Relaxed crystal structures

NaSbO2(OH)2 (P21/c), relaxed in r2SCAN+rVV10:
{"group": "P2_1/c", "cell": {"a": 6.573, "b": 4.54, "c": 5.71, "beta": 113.54}, "sites": [["Sb", "2a", 0, 0, 0], ["Na", "2d", 0.5, 0, 0.5], ["O", "4e", 0.8601, 0.2196, 0.2033], ["O", "4e", 0.2757, 0.2321, 0.1382], ["H", "4e", 0.2355, 0.4189, 0.2001]]}

NaSbO2(OH)2 (Fdd2), relaxed in r2SCAN+rVV10:
{"group": "Fdd2", "cell": {"a": 10.447, "b": 8.709, "c": 6.617}, "sites": [["Sb", "8a", 0, 0, 0], ["Na", "8a", 0, 0, 0.4964], ["O", "16b", 0.1662, 0.1288, 0.0266], ["O", "16b", 0.1826, 0.1156, 0.4614], ["H", "16b", 0.2355, 0.022, 0.472]]}

NaTaO2(OH)2 (Fdd2), relaxed in r2SCAN+rVV10:
{"group": "Fdd2", "cell": {"a": 10.585, "b": 8.643, "c": 6.667}, "sites": [["Ta", "8a", 0, 0, 0], ["Na", "8a", 0, 0, 0.4984], ["O", "16b", 0.1571, 0.1299, 0.0374], ["O", "16b", 0.1859, 0.1098, 0.4592], ["H", "16b", 0.2377, 0.0179, 0.4856]]}

NaSbO2(OH)2 (Pnc2), relaxed in r2SCAN+rVV10:
{"group": "Pnc2", "cell": {"a": 6.041, "b": 4.539, "c": 5.696}, "sites": [["Sb", "2a", 0, 0, 0], ["Na", "2b", 0.5, 0, 0.2599], ["O", "4c", 0.8579, 0.2647, 0.2401], ["O", "4c", 0.2734, 0.2378, 0.0035], ["H", "4c", 0.2337, 0.4224, 0.0854]]}

NaSbO2(OH)2 (P21212), relaxed in r2SCAN+rVV10:
{"group": "P2_12_12", "cell": {"a": 5.179, "b": 4.542, "c": 6.687}, "sites": [["Sb", "2a", 0, 0, 0.9071], ["Na", "2b", 0, 0.5, 0.4059], ["O", "4c", 0.1908, 0.2238, 0.1136], ["O", "4c", 0.1474, 0.2375, 0.6862], ["H", "4c", 0.2067, 0.4245, 0.7465]]}
